Relaxed structures: BaFe2C2

In BaFe2C2, every Fe atom was replaced by Co or Ru. Each began in the structure of BaFe2C2, and the atoms and the lattice relaxed within its symmetry.

BaFe2C2 (I4/mmm), relaxed in BLYP (VASP):
{"group": "I4/mmm", "cell": {"a": 3.587, "c": 11.453}, "sites": [["Ba", "2a", 0, 0, 0], ["C", "4e", 0, 0, 0.3147], ["Fe", "4d", 0, 0.5, 0.25]]}

BaFe2C2 (I4/mmm), relaxed in MS1 (VASP):
{"group": "I4/mmm", "cell": {"a": 3.51, "c": 11.203}, "sites": [["Ba", "2a", 0, 0, 0], ["C", "4e", 0, 0, 0.3168], ["Fe", "4d", 0, 0.5, 0.25]]}

BaFe2C2 (I4/mmm), relaxed in AM05 (SIESTA):
{"group": "I4/mmm", "cell": {"a": 3.497, "c": 11.043}, "sites": [["Ba", "2a", 0, 0, 0], ["C", "4e", 0, 0, 0.3181], ["Fe", "4d", 0, 0.5, 0.25]]}

BaCo2C2 (I4/mmm), relaxed in r2SCAN (our DFT code):
{"group": "I4/mmm", "cell": {"a": 3.398, "c": 11.522}, "sites": [["Ba", "2a", 0, 0, 0], ["C", "4e", 0, 0, 0.3289], ["Co", "4d", 0, 0.5, 0.25]]}

BaCo2C2 (I4/mmm), relaxed in PBEsol (our DFT code):
{"group": "I4/mmm", "cell": {"a": 3.379, "c": 11.365}, "sites": [["Ba", "2a", 0, 0, 0], ["C", "4e", 0, 0, 0.3302], ["Co", "4d", 0, 0.5, 0.25]]}

BaCo2C2 (I4/mmm), relaxed in BLYP (VASP):
{"group": "I4/mmm", "cell": {"a": 3.477, "c": 11.754}, "sites": [["Ba", "2a", 0, 0, 0], ["C", "4e", 0, 0, 0.3287], ["Co", "4d", 0, 0.5, 0.25]]}

BaCo2C2 (I4/mmm), relaxed in MS1 (VASP):
{"group": "I4/mmm", "cell": {"a": 3.393, "c": 11.495}, "sites": [["Ba", "2a", 0, 0, 0], ["C", "4e", 0, 0, 0.3307], ["Co", "4d", 0, 0.5, 0.25]]}

BaCo2C2 (I4/mmm), relaxed in HSE06 (our DFT code):
{"group": "I4/mmm", "cell": {"a": 3.396, "c": 11.367}, "sites": [["Ba", "2a", 0, 0, 0], ["C", "4e", 0, 0, 0.3264], ["Co", "4d", 0, 0.5, 0.25]]}

BaCo2C2 (I4/mmm), relaxed in AM05 (SIESTA):
{"group": "I4/mmm", "cell": {"a": 3.393, "c": 11.348}, "sites": [["Ba", "2a", 0, 0, 0], ["C", "4e", 0, 0, 0.3309], ["Co", "4d", 0, 0.5, 0.25]]}

BaRu2C2 (I4/mmm), relaxed in PBEsol (our DFT code):
{"group": "I4/mmm", "cell": {"a": 3.785, "c": 11.149}, "sites": [["Ba", "2a", 0, 0, 0], ["C", "4e", 0, 0, 0.3199], ["Ru", "4d", 0, 0.5, 0.25]]}

BaRu2C2 (I4/mmm), relaxed in BLYP (VASP):
{"group": "I4/mmm", "cell": {"a": 3.895, "c": 11.541}, "sites": [["Ba", "2a", 0, 0, 0], ["C", "4e", 0, 0, 0.3163], ["Ru", "4d", 0, 0.5, 0.25]]}

BaRu2C2 (I4/mmm), relaxed in MS1 (VASP):
{"group": "I4/mmm", "cell": {"a": 3.806, "c": 11.329}, "sites": [["Ba", "2a", 0, 0, 0], ["C", "4e", 0, 0, 0.3199], ["Ru", "4d", 0, 0.5, 0.25]]}

BaRu2C2 (I4/mmm), relaxed in HSE06 (our DFT code):
{"group": "I4/mmm", "cell": {"a": 3.821, "c": 11.142}, "sites": [["Ba", "2a", 0, 0, 0], ["C", "4e", 0, 0, 0.3139], ["Ru", "4d", 0, 0.5, 0.25]]}

BaRu2C2 (I4/mmm), relaxed in AM05 (SIESTA):
{"group": "I4/mmm", "cell": {"a": 3.791, "c": 11.168}, "sites": [["Ba", "2a", 0, 0, 0], ["C", "4e", 0, 0, 0.321], ["Ru", "4d", 0, 0.5, 0.25]]}

BaRu2C2 (I4/mmm), held on the lattice of BaFe2C2, relaxed in r2SCAN (our DFT code):
{"group": "I4/mmm", "cell": {"a": 3.503, "c": 11.24}, "sites": [["Ba", "2a", 0, 0, 0], ["C", "4e", 0, 0, 0.3427], ["Ru", "4d", 0, 0.5, 0.25]]}

BaRu2C2 (I4/mmm), held on the lattice of BaFe2C2, relaxed in PBEsol (our DFT code):
{"group": "I4/mmm", "cell": {"a": 3.487, "c": 11.069}, "sites": [["Ba", "2a", 0, 0, 0], ["C", "4e", 0, 0, 0.3436], ["Ru", "4d", 0, 0.5, 0.25]]}

BaRu2C2 (I4/mmm), held on the lattice of BaFe2C2, relaxed in BLYP (VASP):
{"group": "I4/mmm", "cell": {"a": 3.587, "c": 11.453}, "sites": [["Ba", "2a", 0, 0, 0], ["C", "4e", 0, 0, 0.339], ["Ru", "4d", 0, 0.5, 0.25]]}

BaRu2C2 (I4/mmm), held on the lattice of BaFe2C2, relaxed in MS1 (VASP):
{"group": "I4/mmm", "cell": {"a": 3.51, "c": 11.202}, "sites": [["Ba", "2a", 0, 0, 0], ["C", "4e", 0, 0, 0.3451], ["Ru", "4d", 0, 0.5, 0.25]]}

BaRu2C2 (I4/mmm), held on the lattice of BaFe2C2, relaxed in HSE06 (our DFT code):
{"group": "I4/mmm", "cell": {"a": 3.53, "c": 10.948}, "sites": [["Ba", "2a", 0, 0, 0], ["C", "4e", 0, 0, 0.3366], ["Ru", "4d", 0, 0.5, 0.25]]}

BaRu2C2 (I4/mmm), held on the lattice of BaFe2C2, relaxed in AM05 (SIESTA):
{"group": "I4/mmm", "cell": {"a": 3.497, "c": 11.044}, "sites": [["Ba", "2a", 0, 0, 0], ["C", "4e", 0, 0, 0.3438], ["Ru", "4d", 0, 0.5, 0.25]]}
